Relaxed structures: I4/mmm Ba2ZnN2(001) on Fdd2 Ba3P4(010)

8 cells of Ba2ZnN2(001) on 3 of Ba3P4(010), with [010] along [101]; the film is strained by +4.3% and −4.1% in the plane and +0.4% along its normal. The learned potential PET-MAD placed the film on the substrate, for up to three pairs of terminations. DFT then relaxed up to 6 Å on each side of the interface, with the rest of the substrate held and the rest of the film rigid, and the same atoms of each slab alone.

The interface (109 Ba, 64 N, 60 P and 32 Zn atoms), relaxed in r2SCAN+rVV10:
265
Lattice="3.0919 7.4118 0 -15.4596 7.4118 0 0 0 60.48" pbc="T T F"
Ba -4.43 3.88 6.707
Ba -13.706 11.292 6.707
Ba -7.522 11.292 6.707
P -7.542 5.068 6.775
P -1.358 5.068 6.775
P -10.634 12.479 6.775
P -12.406 6.246 8.105
P -6.222 6.246 8.105
P -0.038 6.246 8.105
P -12.39 8.542 8.05
P -6.206 8.542 8.05
P -0.022 8.542 8.05
Ba -9.234 7.273 8.337
Ba -3.05 7.273 8.337
Ba -12.326 14.685 8.337
P -4.471 2.287 9.449
P -13.747 9.699 9.449
P -7.563 9.699 9.449
Ba -1.422 3.569 9.65
Ba -10.697 10.981 9.65
Ba -4.513 10.981 9.65
Ba -12.314 7.348 11.203
Ba -6.131 7.348 11.203
Ba 0.053 7.348 11.203
P -9.14 5.961 11.308
P -2.956 5.961 11.308
P -12.232 13.373 11.308
Ba -4.635 3.706 12.713
P -7.768 4.859 12.657
P -1.584 4.859 12.657
Ba -13.911 11.118 12.713
Ba -7.727 11.118 12.713
P -10.86 12.271 12.657
P -1.584 2.552 12.77
P -10.86 9.964 12.77
P -4.676 9.964 12.77
P -2.962 1.435 14.106
P -12.238 8.847 14.106
P -6.054 8.847 14.106
Ba -15.406 7.489 14.191
Ba -9.222 7.489 14.191
Ba -3.039 7.489 14.191
Ba -7.676 3.784 15.79
Ba -1.493 3.784 15.79
Ba -10.768 11.195 15.79
P -10.692 5.141 15.875
P -4.508 5.141 15.875
P 1.676 5.141 15.875
P -9.314 6.258 17.211
P -3.13 6.258 17.211
P -12.406 13.67 17.211
P -0.038 1.153 17.324
Ba -12.365 7.412 17.267
Ba -6.181 7.412 17.267
Ba 0.003 7.412 17.267
P -9.314 8.565 17.324
P -3.13 8.565 17.324
P -1.416 2.271 18.66
Ba -4.584 3.628 18.745
P -10.692 9.683 18.66
P -4.508 9.683 18.66
Ba -13.86 11.04 18.745
Ba -7.676 11.04 18.745
Ba -9.222 7.334 20.344
Ba -3.039 7.334 20.344
Ba -12.314 14.746 20.344
P -12.238 5.977 20.429
P -6.054 5.977 20.429
P 0.13 5.977 20.429
Ba -7.727 3.706 21.822
Ba -1.543 3.706 21.822
P -4.676 4.859 21.765
P 1.508 4.859 21.765
Ba -10.819 11.118 21.822
P -7.768 12.271 21.765
P -4.676 2.552 21.878
P -13.952 9.964 21.878
P -7.768 9.964 21.878
P 0.136 1.429 23.198
P -9.167 8.855 23.204
P -2.982 8.852 23.178
Ba -6.227 7.43 23.335
Ba 0.062 7.439 23.267
Ba -12.339 7.418 23.395
Ba -4.659 3.744 24.908
P -1.382 5.048 24.882
Ba -13.745 11.162 24.94
Ba -7.679 11.253 24.976
P -7.662 5.133 25.089
P -10.636 12.462 25.22
Ba -3.115 7.404 25.904
Ba -0.008 0.038 26.027
Ba -9.32 7.688 26.196
P -0.089 6.077 26.436
P 0.001 8.314 26.402
P -6.174 8.468 26.417
P -6.275 6.193 26.508
P -12.425 6.296 26.582
P -12.45 8.598 26.626
Ba -1.591 3.47 27.69
P -1.434 9.339 27.691
P -14.112 9.634 27.699
P -7.474 9.719 27.708
Ba -4.269 10.575 27.908
Ba -11.155 11.812 28.936
Ba -1.467 0.748 29.74
Ba -12.734 7.444 29.846
Ba -6.166 7.556 29.803
Ba -9.443 4.806 29.935
Ba -2.371 6.484 29.868
N -1.681 3.648 30.246
Ba 1.04 4.402 30.342
Ba -9.489 9.447 30.304
N -4.419 9.925 30.316
N -12.092 13.731 30.253
Ba -4.583 3.19 30.628
N -8.793 12.052 30.577
N -8.555 7.085 30.846
N -12.101 9.863 30.772
N -4.609 5.7 30.882
N -0.117 6.763 30.914
Zn -1.736 3.92 32.1
Zn -4.307 9.714 32.13
Zn -11.939 13.487 32.093
Zn -8.365 11.86 32.334
Zn -12.95 9.728 32.364
Zn -5.455 5.861 32.471
Zn -9.285 7.35 32.487
Zn -0.253 7.532 32.514
N -1.791 4.1 33.908
N -4.102 9.642 33.941
N -11.922 13.412 33.921
N -13.492 9.732 34.098
N -8.029 11.622 34.094
Ba -0.614 1.294 34.189
N -5.835 6.069 34.217
Ba -2.981 6.862 34.207
N -9.647 7.918 34.154
N -0.379 8.014 34.231
Ba -6.837 8.681 34.232
Ba -10.643 10.579 34.248
Ba -4.472 3.123 34.337
Ba -8.328 4.866 34.25
Ba 0.938 4.943 34.274
Ba -12.266 6.915 34.272
Ba -1.798 4.066 36.718
Ba -5.663 5.918 36.718
Ba -9.528 7.771 36.718
Ba -0.252 7.771 36.718
Ba -13.393 9.624 36.718
Ba -4.117 9.624 36.718
Ba -7.982 11.477 36.718
Ba -11.847 13.33 36.718
N -0.638 1.283 36.91
N -4.503 3.136 36.91
N -8.368 4.989 36.91
N 0.908 4.989 36.91
N -12.233 6.842 36.91
N -2.957 6.842 36.91
N -6.822 8.695 36.91
N -10.687 10.548 36.91
Zn -0.639 1.286 38.735
Zn -4.504 3.139 38.735
Zn -8.369 4.992 38.735
Zn 0.907 4.992 38.735
Zn -12.234 6.845 38.735
Zn -2.958 6.845 38.735
Zn -6.823 8.697 38.735
Zn -10.688 10.55 38.735
N -0.638 1.286 40.561
N -4.503 3.139 40.561
N -8.368 4.992 40.561
N 0.908 4.992 40.561
N -12.233 6.845 40.561
N -2.957 6.845 40.561
N -6.822 8.698 40.561
N -10.687 10.551 40.561
Ba -1.798 4.067 40.75
Ba -5.663 5.92 40.75
Ba -9.528 7.772 40.75
Ba -0.252 7.772 40.75
Ba -13.393 9.625 40.75
Ba -4.117 9.625 40.75
Ba -7.982 11.478 40.75
Ba -11.847 13.331 40.75
Ba -0.639 1.286 43.2
Ba -4.504 3.139 43.2
Ba -8.369 4.992 43.2
Ba 0.907 4.992 43.2
Ba -12.234 6.845 43.2
Ba -2.958 6.845 43.2
Ba -6.823 8.698 43.2
Ba -10.688 10.551 43.2
N -1.797 4.062 43.392
N -5.662 5.915 43.392
N -9.527 7.768 43.392
N -0.251 7.768 43.392
N -13.392 9.621 43.392
N -4.116 9.621 43.392
N -7.981 11.474 43.392
N -11.846 13.327 43.392
Zn -1.799 4.065 45.217
Zn -5.664 5.918 45.217
Zn -9.529 7.771 45.217
Zn -0.253 7.771 45.217
Zn -13.394 9.624 45.217
Zn -4.118 9.624 45.217
Zn -7.983 11.477 45.217
Zn -11.848 13.33 45.217
N -1.798 4.065 47.043
N -5.663 5.918 47.043
N -9.528 7.771 47.043
N -0.252 7.771 47.043
N -13.393 9.624 47.043
N -4.117 9.624 47.043
N -7.982 11.477 47.043
N -11.847 13.33 47.043
Ba -0.639 1.287 47.232
Ba -4.504 3.14 47.232
Ba -8.368 4.993 47.232
Ba 0.907 4.993 47.232
Ba -12.233 6.846 47.232
Ba -2.958 6.846 47.232
Ba -6.822 8.699 47.232
Ba -10.687 10.552 47.232
Ba -1.8 4.066 49.664
Ba -5.665 5.919 49.664
Ba -9.53 7.772 49.664
Ba -0.254 7.772 49.664
Ba -13.395 9.625 49.664
Ba -4.119 9.625 49.664
Ba -7.984 11.478 49.664
Ba -11.849 13.331 49.664
N -0.64 1.283 49.811
N -4.504 3.136 49.811
N -8.369 4.989 49.811
N 0.906 4.989 49.811
N -12.234 6.842 49.811
N -2.958 6.842 49.811
N -6.823 8.695 49.811
N -10.688 10.548 49.811
Zn -0.636 1.288 51.628
Zn -4.5 3.141 51.628
Zn -8.365 4.994 51.628
Zn 0.91 4.994 51.628
Zn -12.23 6.847 51.628
Zn -2.954 6.847 51.628
Zn -6.819 8.7 51.628
Zn -10.684 10.553 51.628
N -0.631 1.294 53.434
N -4.496 3.147 53.434
N -8.361 5 53.434
N 0.915 5 53.434
N -12.226 6.853 53.434
N -2.95 6.853 53.434
N -6.815 8.706 53.434
N -10.68 10.559 53.434
Ba -1.789 4.079 53.824
Ba -5.654 5.932 53.824
Ba -9.519 7.785 53.824
Ba -0.243 7.785 53.824
Ba -13.384 9.638 53.824
Ba -4.108 9.638 53.824
Ba -7.973 11.491 53.824
Ba -11.838 13.344 53.824

The strained slab of I4/mmm Ba2ZnN2(001) alone (64 Ba, 64 N and 32 Zn atoms), relaxed in r2SCAN+rVV10:
160
Lattice="3.0919 7.4118 0 -15.4596 7.4118 0 0 0 38.4" pbc="T T F"
Ba -1.337 1.312 7.315
Ba -5.201 3.166 7.315
Ba 1.585 4.331 7.279
Ba -9.067 5.017 7.314
Ba -2.279 6.185 7.279
Ba -12.932 6.87 7.315
Ba -6.145 8.038 7.279
Ba -10.01 9.889 7.278
N -0.96 3.968 7.897
N -4.824 5.821 7.897
N -8.69 7.672 7.897
N -0.765 8.337 7.913
N -12.555 9.525 7.897
N -4.63 10.189 7.912
N -8.495 12.04 7.912
N -12.36 13.895 7.912
Zn -1.542 3.949 9.618
Zn -5.406 5.803 9.618
Zn -9.272 7.655 9.618
Zn -0.43 7.921 9.647
Zn -13.137 9.508 9.619
Zn -4.296 9.775 9.646
Zn -8.161 11.627 9.646
Zn -12.026 13.48 9.647
N -1.81 3.978 11.415
N -5.674 5.83 11.415
N -9.539 7.685 11.414
N -0.223 7.671 11.43
N -13.405 9.537 11.415
N -4.089 9.527 11.429
N -7.953 11.379 11.429
N -11.818 13.232 11.429
Ba -0.619 1.295 11.542
Ba -4.484 3.148 11.542
Ba -8.348 5.001 11.542
Ba 0.89 5.021 11.536
Ba -12.213 6.854 11.542
Ba -2.975 6.875 11.536
Ba -6.84 8.728 11.536
Ba -10.705 10.58 11.536
Ba -1.791 4.072 14.006
Ba -5.656 5.926 14.006
Ba -9.521 7.778 14.006
Ba -0.245 7.778 14.006
Ba -13.386 9.631 14.006
Ba -4.11 9.631 14.006
Ba -7.975 11.484 14.006
Ba -11.84 13.337 14.006
N -0.631 1.29 14.197
N -4.496 3.143 14.197
N -8.361 4.996 14.197
N 0.915 4.996 14.197
N -12.226 6.849 14.197
N -2.95 6.849 14.197
N -6.815 8.702 14.197
N -10.68 10.555 14.197
Zn -0.632 1.293 16.023
Zn -4.497 3.146 16.023
Zn -8.362 4.999 16.023
Zn 0.914 4.999 16.023
Zn -12.227 6.852 16.023
Zn -2.951 6.852 16.023
Zn -6.816 8.704 16.023
Zn -10.681 10.557 16.023
N -0.631 1.293 17.849
N -4.496 3.146 17.849
N -8.361 4.999 17.849
N 0.914 4.999 17.849
N -12.226 6.852 17.849
N -2.95 6.852 17.849
N -6.815 8.705 17.849
N -10.68 10.558 17.849
Ba -1.791 4.074 18.038
Ba -5.656 5.926 18.038
Ba -9.521 7.779 18.038
Ba -0.245 7.779 18.038
Ba -13.386 9.632 18.038
Ba -4.11 9.632 18.038
Ba -7.975 11.485 18.038
Ba -11.84 13.338 18.038
Ba -0.632 1.293 20.488
Ba -4.497 3.146 20.488
Ba -8.362 4.999 20.488
Ba 0.914 4.999 20.488
Ba -12.227 6.852 20.488
Ba -2.951 6.852 20.488
Ba -6.816 8.705 20.488
Ba -10.681 10.558 20.488
N -1.79 4.069 20.68
N -5.655 5.922 20.68
N -9.52 7.775 20.68
N -0.244 7.775 20.68
N -13.385 9.628 20.68
N -4.109 9.628 20.68
N -7.974 11.481 20.68
N -11.839 13.334 20.68
Zn -1.792 4.072 22.505
Zn -5.657 5.925 22.505
Zn -9.522 7.778 22.505
Zn -0.246 7.778 22.505
Zn -13.387 9.631 22.505
Zn -4.111 9.631 22.505
Zn -7.976 11.484 22.505
Zn -11.841 13.337 22.505
N -1.791 4.072 24.331
N -5.656 5.925 24.331
N -9.521 7.778 24.331
N -0.245 7.778 24.331
N -13.386 9.631 24.331
N -4.11 9.631 24.331
N -7.975 11.484 24.331
N -11.84 13.337 24.331
Ba -0.632 1.294 24.52
Ba -4.497 3.147 24.52
Ba -8.361 5 24.52
Ba 0.914 5 24.52
Ba -12.226 6.853 24.52
Ba -2.951 6.853 24.52
Ba -6.815 8.706 24.52
Ba -10.68 10.559 24.52
Ba -1.793 4.073 26.952
Ba -5.658 5.926 26.952
Ba -9.523 7.779 26.952
Ba -0.247 7.779 26.952
Ba -13.388 9.632 26.952
Ba -4.112 9.632 26.952
Ba -7.977 11.485 26.952
Ba -11.842 13.338 26.952
N -0.633 1.29 27.099
N -4.497 3.143 27.099
N -8.362 4.996 27.099
N 0.913 4.996 27.099
N -12.227 6.849 27.099
N -2.951 6.849 27.099
N -6.816 8.702 27.099
N -10.681 10.555 27.099
Zn -0.629 1.295 28.916
Zn -4.493 3.148 28.916
Zn -8.358 5.001 28.916
Zn 0.917 5.001 28.916
Zn -12.223 6.854 28.916
Zn -2.947 6.854 28.916
Zn -6.812 8.707 28.916
Zn -10.677 10.56 28.916
N -0.624 1.301 30.722
N -4.489 3.154 30.722
N -8.354 5.007 30.722
N 0.922 5.007 30.722
N -12.219 6.86 30.722
N -2.943 6.86 30.722
N -6.808 8.713 30.722
N -10.673 10.566 30.722
Ba -1.782 4.086 31.112
Ba -5.647 5.939 31.112
Ba -9.512 7.792 31.112
Ba -0.236 7.792 31.112
Ba -13.377 9.645 31.112
Ba -4.101 9.645 31.112
Ba -7.966 11.498 31.112
Ba -11.831 13.351 31.112
